Relaxed point defects in BiScO4 (Cmmm)

Each is one defect in a periodic cell, named by the atoms that it adds and removes. Nearby atoms may have rearranged, and its site needn't be the most stable one. Unless it was free, the lattice is the bulk crystal's, which may come from another functional.

Sc in place of one O atom (Bi12O47Sc13, charge +5), loosely relaxed in r2SCAN:
72
Lattice="6.9916 -6.735 0 6.9916 6.735 0 0 0 9.8472" pbc="T T T"
O 10.487 -1.347 0.004
O 3.005 -1.183 0
Bi 0.597 -0.35 0.002
Bi 10.075 3.5 -0.001
O 12.85 0.222 1.343
O 4.859 -3.472 1.411
O 5.71 -0.174 1.633
O 4.83 3.351 1.621
O 9.092 -3.403 1.661
Sc 10.409 -0.164 1.689
O 8.366 -0.083 1.68
Sc 3.644 0.042 1.695
O 1.498 0.286 1.731
Sc 6.883 3.293 1.697
Sc 7.066 -2.989 1.845
O 9.054 3.244 1.76
O 6.895 -4.553 3.175
O 3.569 -1.386 3.22
O 10.641 1.232 3.206
O 6.963 4.798 3.18
Bi 6.975 -6.609 3.277
O 10.533 -1.352 3.304
Bi 7.003 0.107 3.339
O 3.575 1.245 3.312
O 6.962 2.148 3.34
Bi 3.525 3.309 3.307
Bi 10.559 3.287 3.289
O 7.049 -1.951 3.461
O 9.137 -3.465 4.923
O 4.917 -3.429 4.923
Sc 7.026 -3.413 4.923
Sc 3.487 -0.105 4.923
Sc 10.514 -0.022 4.922
O 1.35 0.113 4.924
O 5.615 0.052 4.922
O 12.626 0.122 4.923
O 8.411 0.153 4.92
O 9.178 3.332 4.923
O 4.904 3.39 4.921
Sc 7.04 3.539 4.92
O 7.046 -1.95 6.378
O 10.532 -1.354 6.537
Bi 7.006 0.108 6.503
O 3.576 1.245 6.534
O 6.962 2.148 6.505
Bi 3.529 3.307 6.537
Bi 6.974 -6.61 6.57
O 3.563 -1.386 6.627
O 10.638 1.23 6.639
Bi 10.56 3.286 6.558
O 6.895 -4.552 6.676
O 6.966 4.797 6.658
Sc 7.07 -2.983 7.997
O 1.495 0.287 8.119
O 9.053 3.243 8.086
Sc 6.883 3.296 8.145
O 9.093 -3.4 8.181
O 5.711 -0.173 8.208
Sc 10.415 -0.172 8.154
O 8.367 -0.101 8.162
Sc 3.645 0.04 8.151
O 4.831 3.363 8.223
O 4.859 -3.467 8.431
O 12.843 0.209 8.497
Sc 5.299 -5.016 9.837
O 7.088 -2.15 9.845
Bi 7.06 -0.024 9.844
O 3.575 1.275 9.843
O 10.422 1.286 9.841
O 7.01 2.016 9.845
Bi 3.449 3.322 9.845
O 7.289 4.436 9.846

Sc in place of one O atom (Bi12O47Sc13, charge -1), loosely relaxed in r2SCAN:
72
Lattice="6.9916 -6.735 0 6.9916 6.735 0 0 0 9.8472" pbc="T T T"
Bi 10.34 -3.363 0
O 10.349 -1.331 0.001
Bi 0.77 -0.116 0.001
Bi 7.16 -0.089 0.003
O 10.398 1.182 0.001
O 7.185 2 -0.001
Bi 9.733 3.553 0
O 7.394 4.509 0.002
O 12.648 0.292 1.518
O 4.906 -3.474 1.56
O 4.816 3.317 1.553
O 9.096 -3.231 1.746
Sc 3.593 0.042 1.737
Sc 10.446 -0.046 1.699
O 5.633 0.092 1.661
Sc 6.909 3.309 1.684
Sc 7.019 -3.312 1.878
O 8.421 0.065 1.871
O 1.539 -0.086 2.06
O 8.94 3.429 2.052
O 6.682 4.712 3.24
O 7.057 -4.626 3.338
Bi 3.596 -3.379 3.284
O 6.93 -1.971 3.338
O 3.731 -1.311 3.299
O 10.628 -1.296 3.31
Bi 13.874 0.025 3.273
Bi 6.927 0.105 3.315
O 3.516 1.343 3.348
O 10.558 1.292 3.296
Bi 3.579 3.389 3.299
O 6.864 2.151 3.372
O 4.951 -3.43 4.924
Sc 7.056 -3.287 4.923
O 9.169 -3.26 4.923
O 1.263 -0.141 4.924
Sc 3.402 -0.04 4.923
Sc 10.435 0.029 4.924
O 5.565 0.051 4.924
O 8.329 0.059 4.924
O 12.553 0.156 4.924
O 4.911 3.375 4.923
O 9.202 3.447 4.923
Sc 7.071 3.505 4.924
O 7.054 -4.625 6.507
O 6.935 -1.971 6.506
O 3.731 -1.31 6.547
O 10.634 -1.295 6.538
Bi 6.928 0.106 6.531
O 3.516 1.343 6.496
O 6.864 2.151 6.479
Bi 3.579 3.39 6.547
Bi 3.594 -3.379 6.562
Bi 13.873 0.026 6.574
O 10.549 1.293 6.552
O 6.681 4.713 6.607
O 1.539 -0.077 7.788
O 8.939 3.44 7.795
Sc 7.019 -3.313 7.968
O 8.42 0.062 7.979
O 9.096 -3.23 8.1
Sc 3.593 0.043 8.109
Sc 10.446 -0.047 8.149
O 5.635 0.085 8.186
Sc 6.909 3.313 8.164
O 4.906 -3.475 8.286
O 12.646 0.294 8.328
O 4.815 3.316 8.294
Sc 5.293 -4.966 9.845
O 7.113 -4.046 9.846
O 3.124 -1.027 9.845
O 3.202 1.349 9.846

Sc in place of one O atom (Bi12O47Sc13, charge -3), loosely relaxed in r2SCAN:
72
Lattice="6.9916 -6.735 0 6.9916 6.735 0 0 0 9.8472" pbc="T T T"
Bi 7.124 -0.103 0.013
O 7.434 4.505 0.033
Bi 0.625 -0.071 0.092
O 12.524 0.316 1.218
O 4.856 3.316 1.537
O 4.933 -3.447 1.552
Sc 10.481 -0.003 1.637
O 9.146 -3.156 1.731
Sc 3.593 0.045 1.708
O 5.654 0.152 1.689
Sc 6.959 3.257 1.74
Sc 7.059 -3.26 1.86
O 8.441 0.033 1.856
O 1.616 -0.211 1.988
O 9.003 3.323 2.046
O 7.202 -4.505 3.282
Bi 3.655 -3.375 3.277
O 3.776 -1.309 3.309
O 10.742 -1.263 3.281
Bi 13.774 -0.002 3.279
Bi 6.956 0.085 3.328
O 10.655 1.288 3.29
O 3.509 1.373 3.34
Bi 3.631 3.417 3.293
O 6.748 4.537 3.256
O 6.91 -1.953 3.358
O 6.925 2.095 3.417
O 4.989 -3.466 4.934
Sc 7.11 -3.348 4.893
O 9.218 -3.195 4.905
Sc 3.384 -0.028 4.915
O 8.378 0.031 4.923
Sc 10.505 0.047 4.945
O 5.579 0.077 4.938
O 4.942 3.376 4.942
Sc 7.107 3.526 4.933
O 9.243 3.459 4.901
O 1.306 -0.166 4.986
O 12.528 0.187 5.178
O 7.187 -4.612 6.53
Bi 3.605 -3.356 6.549
O 6.952 -1.971 6.463
O 3.734 -1.29 6.533
Bi 6.963 0.094 6.523
O 3.49 1.357 6.503
O 6.925 2.132 6.499
Bi 3.594 3.399 6.545
O 10.62 -1.295 6.559
Bi 13.947 0.015 6.629
O 10.418 1.327 6.565
O 6.717 4.685 6.642
O 8.961 3.475 7.794
Sc 7.058 -3.284 7.943
O 1.564 -0.136 7.909
O 8.411 -0.025 8.007
O 9.128 -3.215 8.109
Sc 3.61 0.049 8.128
Sc 10.446 -0.014 8.144
O 4.937 -3.439 8.214
O 5.652 0.1 8.159
Sc 6.943 3.298 8.168
O 12.618 0.349 8.292
O 4.842 3.312 8.29
Sc 5.244 -4.893 9.79
O 7.111 -4.021 9.82
Bi 10.374 -3.348 9.844
O 10.384 -1.314 9.82
O 3.468 -1.059 9.83
O 10.32 1.26 9.794
O 3.21 1.365 9.845
O 7.184 1.975 9.831
Bi 9.736 3.636 9.844

Sc in place of one O atom (Bi12O47Sc13, charge +2, atomic moments summing to 0.9 μB), loosely relaxed in r2SCAN:
72
Lattice="6.9916 -6.735 0 6.9916 6.735 0 0 0 9.8472" pbc="T T T"
O 10.433 -1.274 0
O 3.125 -1.139 -0.001
Bi 0.782 -0.25 0.001
Bi 7.139 -0.11 -0.001
O 4.852 -3.403 1.429
O 12.689 0.242 1.491
O 4.832 3.304 1.584
Sc 6.926 3.265 1.641
O 9.13 -3.198 1.711
Sc 10.426 -0.057 1.711
Sc 3.652 0.116 1.734
O 5.653 0.052 1.69
Sc 7.078 -3.29 1.843
O 8.434 0.031 1.846
O 9.075 3.398 1.764
O 1.539 0.039 1.959
O 6.843 4.719 3.201
O 6.987 -4.615 3.29
Bi 3.585 -3.349 3.285
O 6.928 -1.986 3.332
O 3.634 -1.299 3.266
O 10.663 -1.265 3.315
Bi 13.891 0.035 3.277
Bi 6.969 0.096 3.319
O 10.589 1.338 3.259
O 3.52 1.357 3.342
O 6.995 2.153 3.345
Bi 3.576 3.414 3.311
O 4.933 -3.386 4.922
Sc 7.045 -3.289 4.923
O 9.166 -3.266 4.922
O 1.292 -0.04 4.923
Sc 3.435 -0.008 4.922
O 8.368 0.033 4.921
O 5.589 0.074 4.922
Sc 10.462 0.064 4.922
O 12.574 0.133 4.923
O 4.931 3.394 4.922
O 9.198 3.445 4.922
Sc 7.062 3.494 4.921
O 6.93 -1.987 6.513
O 10.665 -1.265 6.529
Bi 6.97 0.096 6.523
O 3.516 1.357 6.502
O 6.994 2.153 6.499
Bi 3.577 3.413 6.532
O 6.988 -4.616 6.551
Bi 3.585 -3.35 6.56
O 3.633 -1.3 6.581
Bi 13.892 0.034 6.567
O 10.584 1.338 6.582
O 6.844 4.718 6.641
O 1.537 0.04 7.888
Sc 7.079 -3.294 8
O 8.434 0.032 7.998
O 9.131 -3.195 8.133
Sc 10.428 -0.059 8.133
Sc 3.651 0.113 8.11
O 9.075 3.397 8.081
O 5.653 0.054 8.153
Sc 6.927 3.267 8.202
O 4.832 3.306 8.259
O 4.852 -3.404 8.414
O 12.686 0.242 8.351
Sc 5.422 -5.124 9.845
O 7.152 -4.165 9.845
Bi 10.411 -3.345 9.845
O 3.278 1.328 9.843
O 10.389 1.374 9.844
O 7.098 1.969 9.845
Bi 10.132 3.525 9.846
O 7.229 4.516 9.845

Sc in place of one O atom (Bi12O47Sc13, charge +4, atomic moments summing to 0.9 μB), loosely relaxed in r2SCAN:
72
Lattice="6.9916 -6.735 0 6.9916 6.735 0 0 0 9.8472" pbc="T T T"
O 10.534 -1.309 0.001
O 3.097 -1.146 0
Bi 0.875 -0.112 0.001
Bi 10.135 3.517 0
O 7.165 4.697 0
O 4.834 -3.421 1.435
O 5.728 -0.136 1.503
O 12.686 0.258 1.511
O 8.36 -0.193 1.617
O 4.841 3.283 1.592
O 9.132 -3.25 1.7
Sc 10.484 -0.106 1.69
Sc 3.648 0.059 1.729
Sc 6.911 3.518 1.684
Sc 7.071 -3.24 1.822
O 9.058 3.445 1.761
O 1.552 -0.001 1.996
O 6.978 -4.573 3.249
O 10.457 1.3 3.219
O 7.008 2.116 3.224
Bi 6.906 -6.652 3.297
Bi 3.568 -3.379 3.286
O 3.715 -1.32 3.266
O 10.589 -1.293 3.314
Bi 6.97 0.074 3.314
O 3.616 1.308 3.312
Bi 3.56 3.37 3.31
O 6.831 4.753 3.308
O 6.945 -1.967 3.365
O 4.92 -3.481 4.922
O 9.16 -3.363 4.923
Sc 7.039 -3.328 4.922
Sc 3.447 -0.025 4.922
O 1.303 0.06 4.922
O 5.609 0.124 4.922
O 8.359 0.082 4.923
Sc 10.458 0.05 4.922
O 12.557 0.211 4.922
O 4.926 3.362 4.922
Sc 7.047 3.421 4.922
O 9.179 3.454 4.923
Bi 6.906 -6.652 6.545
O 6.943 -1.967 6.475
O 10.591 -1.293 6.53
Bi 6.97 0.075 6.531
O 3.613 1.308 6.532
Bi 3.563 3.37 6.534
O 6.83 4.753 6.534
O 6.982 -4.573 6.597
Bi 3.569 -3.379 6.557
O 3.717 -1.32 6.579
O 10.456 1.3 6.625
O 7.005 2.116 6.624
O 1.55 -0.016 7.85
Sc 7.073 -3.236 8.021
O 9.133 -3.247 8.143
Sc 3.648 0.057 8.115
O 9.059 3.444 8.083
O 8.359 -0.204 8.227
Sc 10.483 -0.109 8.154
Sc 6.913 3.521 8.161
O 5.726 -0.138 8.339
O 12.684 0.257 8.331
O 4.843 3.287 8.253
O 4.834 -3.421 8.408
Sc 5.397 -5.107 9.843
O 7.137 -4.147 9.844
Bi 10.421 -3.374 9.845
Bi 7.131 0.286 9.843
O 3.29 1.291 9.843
O 10.358 1.35 9.843
O 7.15 2.264 9.845

Sc in place of one Bi atom (Bi11O48Sc13, charge -2), loosely relaxed in r2SCAN:
72
Lattice="6.9916 -6.735 0 6.9916 6.735 0 0 0 9.8472" pbc="T T T"
O 4.862 -3.376 1.641
Sc 6.995 -3.437 1.594
O 9.128 -3.378 1.642
Sc 3.427 0 1.641
O 5.609 0.001 1.64
O 8.38 0.002 1.64
Sc 10.561 0.001 1.641
O 4.86 3.377 1.642
Sc 6.994 3.436 1.594
O 9.127 3.375 1.641
O 1.375 0.001 1.659
O 12.615 -0.001 1.659
Bi 0.003 0 3.244
O 6.993 -4.652 3.301
Bi 3.498 -3.368 3.278
O 6.995 -2.065 3.265
O 3.51 -1.306 3.289
O 10.477 -1.306 3.289
Bi 6.994 0 3.268
O 3.511 1.306 3.286
O 10.48 1.306 3.287
O 6.994 2.065 3.268
Bi 3.497 3.367 3.282
O 6.995 4.652 3.299
O 4.864 -3.364 4.92
Sc 6.994 -3.351 4.92
O 9.123 -3.366 4.921
O 1.371 0 4.92
Sc 3.486 0 4.921
O 5.62 -0.001 4.92
O 8.369 0 4.92
Sc 10.504 -0.001 4.921
O 12.619 -0.002 4.92
Sc 6.996 3.35 4.921
O 4.866 3.366 4.921
O 9.125 3.364 4.921
O 6.993 -4.652 6.542
O 6.996 4.652 6.54
Bi 3.5 -3.368 6.562
O 6.995 -2.065 6.573
O 3.51 -1.306 6.555
O 10.479 -1.306 6.555
Bi 0.003 0.001 6.597
Bi 6.994 0 6.573
O 3.513 1.306 6.552
O 10.479 1.306 6.551
O 6.995 2.065 6.576
Bi 3.499 3.367 6.561
O 4.861 -3.376 8.2
Sc 6.995 -3.435 8.246
O 9.128 -3.377 8.198
O 1.375 0.001 8.181
Sc 3.427 0 8.199
O 5.609 -0.001 8.2
O 8.38 0 8.2
Sc 10.561 0 8.199
O 12.614 -0.001 8.182
O 4.862 3.378 8.199
Sc 6.995 3.437 8.247
O 9.128 3.376 8.2
O 6.994 -4.65 9.843
Bi 3.498 -3.366 9.845
O 6.996 -2.059 9.843
O 3.51 -1.306 9.846
O 10.478 -1.306 9.846
Sc 0.002 0.001 9.844
Bi 6.994 0 9.843
O 3.511 1.306 9.842
O 10.479 1.307 9.842
O 6.994 2.059 9.845
Bi 3.498 3.367 9.843
O 6.995 4.65 9.844

Sc in place of one Bi atom (Bi11O48Sc13, charge -1, atomic moments summing to 0.8 μB), loosely relaxed in r2SCAN:
72
Lattice="6.9916 -6.735 0 6.9916 6.735 0 0 0 9.8472" pbc="T T T"
O 4.864 -3.373 1.637
Sc 6.994 -3.413 1.611
O 9.125 -3.374 1.637
Sc 3.448 0 1.641
O 5.615 0.001 1.637
O 8.375 0.001 1.638
Sc 10.542 0 1.641
O 4.865 3.375 1.637
Sc 6.995 3.411 1.61
O 9.123 3.374 1.637
O 1.369 0.003 1.651
O 12.621 0.002 1.651
O 6.994 -4.657 3.294
Bi 3.497 -3.368 3.28
O 6.995 -2.064 3.269
O 3.504 -1.306 3.285
O 10.485 -1.306 3.285
Bi 0.004 0.001 3.262
Bi 6.994 0.001 3.27
O 3.506 1.305 3.282
O 10.485 1.305 3.282
O 6.994 2.065 3.272
Bi 3.498 3.367 3.28
O 6.995 4.658 3.291
O 4.865 -3.363 4.921
O 9.123 -3.363 4.921
Sc 6.994 -3.348 4.92
O 1.376 0 4.921
Sc 3.494 0 4.921
O 5.623 -0.001 4.921
O 8.366 0 4.921
Sc 10.495 0 4.921
O 12.613 -0.001 4.921
Sc 6.995 3.348 4.921
O 4.865 3.364 4.92
O 9.123 3.362 4.921
O 6.994 -4.658 6.549
O 6.995 4.657 6.547
Bi 3.498 -3.367 6.563
O 6.995 -2.064 6.568
O 3.504 -1.305 6.559
O 10.484 -1.305 6.559
Bi 0.003 -0.001 6.58
Bi 6.994 0 6.572
O 3.504 1.306 6.556
O 10.486 1.306 6.556
O 6.994 2.064 6.571
Bi 3.499 3.368 6.562
O 4.866 -3.374 8.204
Sc 6.994 -3.41 8.23
O 9.123 -3.375 8.203
O 1.369 -0.002 8.191
Sc 3.448 0 8.2
O 5.614 -0.001 8.202
O 8.376 -0.001 8.202
Sc 10.542 0 8.2
O 12.621 -0.002 8.191
O 4.865 3.374 8.203
Sc 6.995 3.412 8.23
O 9.124 3.372 8.203
O 6.994 -4.658 9.843
Bi 3.498 -3.366 9.843
O 6.995 -2.062 9.843
O 3.504 -1.304 9.845
O 10.484 -1.305 9.845
Sc 0.003 -0.001 9.845
Bi 6.995 0 9.841
O 3.505 1.304 9.843
O 10.485 1.305 9.843
O 6.995 2.061 9.844
Bi 3.499 3.366 9.843
O 6.995 4.658 9.845

Bi in place of one O atom (Bi13O47Sc12, charge +1), loosely relaxed in r2SCAN:
72
Lattice="6.9916 -6.735 0 6.9916 6.735 0 0 0 9.8472" pbc="T T T"
Bi 0.957 -0.193 0
O 10.612 1.152 0.001
O 7.103 2.07 0.001
O 4.882 -3.381 1.579
O 5.75 -0.224 1.604
O 12.665 0.076 1.551
O 4.79 3.434 1.582
O 9.038 -3.461 1.692
Sc 10.525 -0.168 1.699
Sc 3.653 -0.047 1.747
O 8.413 -0.003 1.699
Sc 6.881 3.442 1.716
Sc 6.992 -2.955 1.857
O 8.923 3.39 2.037
O 1.614 -0.086 2.074
O 6.946 -4.557 3.158
O 10.553 1.229 3.23
Bi 6.958 -6.647 3.28
O 3.76 -1.359 3.329
O 10.435 -1.367 3.339
Bi 7.009 0.124 3.322
O 3.72 1.27 3.295
O 6.8 2.144 3.295
Bi 3.516 3.306 3.298
Bi 10.548 3.307 3.292
O 6.766 4.758 3.309
O 7.128 -1.936 3.49
O 9.134 -3.569 4.924
O 4.927 -3.514 4.919
Sc 7.025 -3.447 4.922
Sc 3.482 -0.061 4.921
O 5.645 0.037 4.919
Sc 10.493 0.012 4.922
O 1.332 0.077 4.921
O 12.595 0.198 4.92
O 8.393 0.263 4.923
O 4.867 3.417 4.919
O 9.17 3.387 4.922
Sc 7.025 3.485 4.922
O 7.113 -1.935 6.357
O 3.766 -1.357 6.512
O 10.443 -1.366 6.505
Bi 7.004 0.125 6.52
O 3.719 1.27 6.542
O 6.798 2.145 6.549
Bi 3.523 3.306 6.546
O 6.765 4.758 6.534
Bi 6.954 -6.646 6.56
Bi 3.56 -3.426 6.55
O 10.551 1.231 6.616
O 6.944 -4.559 6.684
O 1.614 -0.079 7.766
O 8.923 3.403 7.803
Sc 7 -2.967 7.983
O 9.043 -3.46 8.149
Sc 10.526 -0.167 8.145
Sc 3.654 -0.042 8.094
O 8.411 -0.006 8.141
Sc 6.883 3.439 8.127
O 5.745 -0.197 8.241
O 4.884 -3.379 8.264
O 12.666 0.073 8.293
O 4.794 3.432 8.264
Bi 5.568 -4.956 9.845
Bi 10.352 -3.413 9.846
O 7.156 -2.114 9.841
O 10.3 -1.373 9.846
O 3.055 -1.084 9.842
Bi 7.142 0.014 9.844
O 3.425 1.28 9.844
Bi 9.761 3.474 9.844
O 7.419 4.514 9.845

Bi in place of one O atom (Bi13O47Sc12, charge +3), loosely relaxed in r2SCAN:
72
Lattice="6.9916 -6.735 0 6.9916 6.735 0 0 0 9.8472" pbc="T T T"
O 10.333 -1.334 0.001
Bi 10.131 3.48 0.002
O 7.345 4.478 -0.001
O 4.802 -3.353 1.467
O 12.624 0.063 1.538
O 5.733 -0.284 1.637
O 4.78 3.415 1.592
O 9.04 -3.463 1.683
Sc 10.472 -0.15 1.703
O 8.387 -0.001 1.676
O 9.043 3.287 1.743
Sc 6.865 3.391 1.665
Sc 7.001 -2.944 1.85
Sc 3.664 0.037 1.763
O 1.622 0.021 2.051
O 6.845 -4.551 3.122
O 10.537 1.263 3.229
O 6.885 4.751 3.25
Bi 6.958 -6.643 3.275
O 3.673 -1.369 3.301
O 10.425 -1.343 3.325
Bi 7.015 0.118 3.332
O 3.757 1.29 3.327
O 6.914 2.152 3.284
Bi 3.503 3.327 3.305
Bi 10.526 3.317 3.292
O 7.129 -1.948 3.493
O 9.119 -3.572 4.922
O 4.896 -3.489 4.92
Sc 7.004 -3.451 4.921
Sc 3.472 -0.051 4.922
O 5.641 0.04 4.921
Sc 10.495 0.011 4.922
O 1.329 0.15 4.919
O 12.598 0.14 4.921
O 8.405 0.234 4.922
O 9.143 3.392 4.922
O 4.865 3.477 4.92
Sc 6.99 3.499 4.92
O 7.121 -1.947 6.35
O 3.674 -1.37 6.544
O 10.426 -1.344 6.518
Bi 7.015 0.119 6.51
O 3.756 1.29 6.515
Bi 3.507 3.326 6.536
Bi 10.527 3.315 6.549
Bi 6.96 -6.643 6.563
O 10.538 1.262 6.615
O 6.912 2.153 6.561
O 6.887 4.751 6.591
O 6.842 -4.551 6.724
O 1.622 0.024 7.788
Sc 7.005 -2.945 7.994
Sc 10.471 -0.155 8.14
Sc 3.664 0.036 8.08
O 9.045 3.286 8.103
O 9.04 -3.459 8.156
O 5.732 -0.275 8.205
O 8.385 -0.007 8.166
Sc 6.866 3.394 8.179
O 12.623 0.057 8.301
O 4.781 3.422 8.251
O 4.798 -3.349 8.377
Bi 5.701 -5.102 9.842
Bi 10.359 -3.402 9.844
O 7.151 -2.125 9.845
O 3.098 -1.178 9.846
Bi 0.976 -0.297 9.844
Bi 7.081 -0.007 9.846
O 3.445 1.258 9.843
O 10.589 1.328 9.841
O 6.916 2.024 9.846

Bi in place of one O atom (Bi13O47Sc12, charge +5), loosely relaxed in r2SCAN:
72
Lattice="6.9916 -6.735 0 6.9916 6.735 0 0 0 9.8472" pbc="T T T"
O 10.411 -1.341 0.001
O 2.938 -1.187 0.003
Bi 0.75 -0.472 0.012
Bi 10.074 3.47 0
O 4.793 -3.329 1.431
O 12.806 0.015 1.38
O 5.721 -0.222 1.643
O 4.806 3.394 1.628
O 9.078 -3.416 1.661
Sc 10.478 -0.163 1.686
Sc 3.663 0.047 1.707
O 8.398 -0.03 1.673
O 1.493 0.331 1.736
O 9.029 3.199 1.742
Sc 6.857 3.284 1.71
Sc 7.075 -2.956 1.845
O 6.815 -4.558 3.135
O 3.486 -1.362 3.233
O 10.673 1.255 3.201
O 7.012 4.782 3.192
Bi 6.956 -6.624 3.268
O 10.496 -1.337 3.315
Bi 7.025 0.101 3.333
O 3.59 1.263 3.303
O 6.915 2.135 3.343
Bi 3.497 3.328 3.308
Bi 10.523 3.309 3.287
O 7.108 -1.957 3.482
O 9.112 -3.502 4.925
O 4.885 -3.364 4.922
Sc 6.992 -3.438 4.924
Sc 3.482 -0.075 4.923
O 5.622 0.02 4.918
Sc 10.514 0.007 4.921
O 12.625 0.087 4.924
O 1.329 0.19 4.925
O 8.417 0.194 4.922
O 9.147 3.299 4.918
O 4.881 3.415 4.917
Sc 7.016 3.527 4.918
O 7.096 -1.953 6.358
O 10.495 -1.34 6.523
Bi 7.018 0.104 6.507
O 3.595 1.263 6.542
O 6.913 2.138 6.498
Bi 3.508 3.325 6.533
Bi 6.954 -6.628 6.582
O 3.479 -1.361 6.614
O 10.667 1.255 6.641
Bi 10.516 3.309 6.552
O 7.017 4.779 6.64
O 6.816 -4.558 6.723
Sc 7.095 -2.949 7.996
Sc 3.657 0.048 8.14
O 1.481 0.326 8.127
O 9.028 3.195 8.104
Sc 6.859 3.288 8.129
O 9.086 -3.418 8.178
O 5.716 -0.205 8.2
Sc 10.477 -0.171 8.153
O 8.393 -0.05 8.165
O 4.81 3.402 8.217
O 4.787 -3.32 8.405
O 12.786 0.002 8.448
Bi 5.688 -4.963 9.82
Bi 10.429 -3.404 9.846
O 7.109 -2.116 9.844
Bi 7.077 -0.015 9.845
O 3.586 1.275 9.845
O 10.636 1.324 9.84
O 6.934 2.01 9.845
O 7.28 4.365 9.844

Bi in place of one O atom (Bi13O47Sc12, charge +2, atomic moments summing to 0.9 μB), loosely relaxed in r2SCAN:
72
Lattice="6.9916 -6.735 0 6.9916 6.735 0 0 0 9.8472" pbc="T T T"
O 10.323 -1.35 0.001
O 4.832 -3.367 1.52
O 12.644 0.071 1.538
O 5.742 -0.241 1.618
O 4.781 3.412 1.58
O 9.036 -3.452 1.695
Sc 10.497 -0.152 1.702
O 8.397 -0.008 1.689
Sc 6.865 3.42 1.684
Sc 3.664 -0.002 1.759
Sc 6.987 -2.951 1.853
O 8.979 3.303 1.914
O 1.622 -0.051 2.069
O 6.897 -4.556 3.138
O 10.556 1.241 3.236
Bi 6.954 -6.647 3.273
Bi 3.569 -3.426 3.292
O 3.726 -1.363 3.317
O 10.439 -1.355 3.327
Bi 7.008 0.123 3.328
O 3.732 1.282 3.315
O 6.856 2.153 3.286
Bi 3.513 3.32 3.303
O 6.828 4.751 3.276
O 7.11 -1.941 3.492
O 9.129 -3.563 4.922
O 4.926 -3.51 4.921
Sc 7.026 -3.45 4.921
Sc 3.475 -0.058 4.922
Sc 10.497 0.008 4.922
O 1.327 0.118 4.92
O 5.642 0.055 4.922
O 8.399 0.246 4.921
O 12.599 0.162 4.921
O 4.871 3.445 4.92
O 9.17 3.39 4.922
Sc 7.013 3.491 4.921
O 7.11 -1.941 6.351
O 3.729 -1.364 6.525
O 10.439 -1.355 6.515
Bi 7.01 0.123 6.515
O 3.731 1.283 6.528
Bi 3.516 3.32 6.539
Bi 6.954 -6.648 6.566
Bi 3.569 -3.426 6.552
O 10.557 1.241 6.61
O 6.854 2.152 6.559
O 6.83 4.751 6.565
O 6.892 -4.556 6.708
O 1.624 -0.05 7.77
O 8.978 3.308 7.928
Sc 6.989 -2.95 7.99
O 9.036 -3.449 8.146
Sc 10.497 -0.157 8.142
Sc 3.667 -0.004 8.084
O 5.742 -0.238 8.222
O 8.398 -0.011 8.153
Sc 6.865 3.421 8.159
O 4.83 -3.363 8.324
O 12.644 0.066 8.304
O 4.782 3.419 8.263
Bi 5.621 -5.018 9.844
Bi 10.339 -3.404 9.844
O 7.152 -2.119 9.845
O 3.084 -1.108 9.844
Bi 0.968 -0.224 9.844
Bi 7.111 0.004 9.844
O 10.584 1.246 9.844
O 3.407 1.275 9.842
O 7.012 2.05 9.846
Bi 9.912 3.491 9.844
O 7.432 4.495 9.846

Bi in place of one O atom (Bi13O47Sc12, charge +4, atomic moments summing to 0.9 μB), loosely relaxed in r2SCAN:
72
Lattice="6.9916 -6.735 0 6.9916 6.735 0 0 0 9.8472" pbc="T T T"
O 10.342 -1.337 0.001
O 3.085 -1.192 0
Bi 1.011 -0.387 -0.001
O 6.903 2.022 0
O 4.812 -3.362 1.455
O 12.663 0.044 1.506
O 5.751 -0.281 1.629
O 4.776 3.394 1.6
O 9.039 -3.457 1.675
Sc 10.484 -0.162 1.699
O 8.403 0.028 1.677
Sc 3.717 0.051 1.744
O 9.041 3.288 1.723
Sc 6.853 3.357 1.675
Sc 7.011 -2.942 1.845
O 1.587 0.136 1.959
O 6.834 -4.554 3.131
O 10.571 1.263 3.221
O 6.92 4.766 3.231
Bi 6.924 -6.635 3.273
O 3.597 -1.363 3.262
O 10.44 -1.343 3.325
Bi 7.025 0.119 3.33
O 3.703 1.275 3.322
O 6.901 2.151 3.3
Bi 3.489 3.326 3.301
Bi 10.511 3.313 3.293
O 7.139 -1.944 3.484
O 9.112 -3.561 4.922
O 4.886 -3.428 4.921
Sc 6.997 -3.437 4.922
Sc 3.473 -0.063 4.921
O 5.636 0.022 4.919
Sc 10.483 0.007 4.922
O 1.311 0.149 4.922
O 12.584 0.132 4.922
O 8.403 0.239 4.922
O 9.132 3.372 4.922
O 4.857 3.452 4.919
Sc 6.984 3.51 4.921
O 7.132 -1.944 6.359
O 10.44 -1.344 6.519
Bi 7.022 0.119 6.511
O 3.704 1.275 6.52
O 6.898 2.151 6.545
Bi 3.493 3.324 6.539
Bi 10.511 3.312 6.549
Bi 6.924 -6.637 6.57
O 3.597 -1.364 6.581
O 10.572 1.262 6.622
O 6.922 4.764 6.609
O 6.833 -4.556 6.715
O 1.585 0.13 7.886
Sc 7.014 -2.947 7.997
Sc 10.483 -0.165 8.144
Sc 3.714 0.048 8.098
O 9.04 3.285 8.121
O 9.041 -3.457 8.165
O 5.749 -0.27 8.213
O 8.402 0.025 8.163
O 4.778 3.4 8.243
Sc 6.855 3.358 8.169
O 12.662 0.036 8.336
O 4.811 -3.358 8.386
Bi 5.736 -5.116 9.841
Bi 10.365 -3.403 9.844
O 7.17 -2.113 9.843
Bi 7.114 -0.002 9.844
O 3.461 1.253 9.842
O 10.635 1.315 9.842
Bi 10.151 3.452 9.845
O 7.271 4.474 9.845
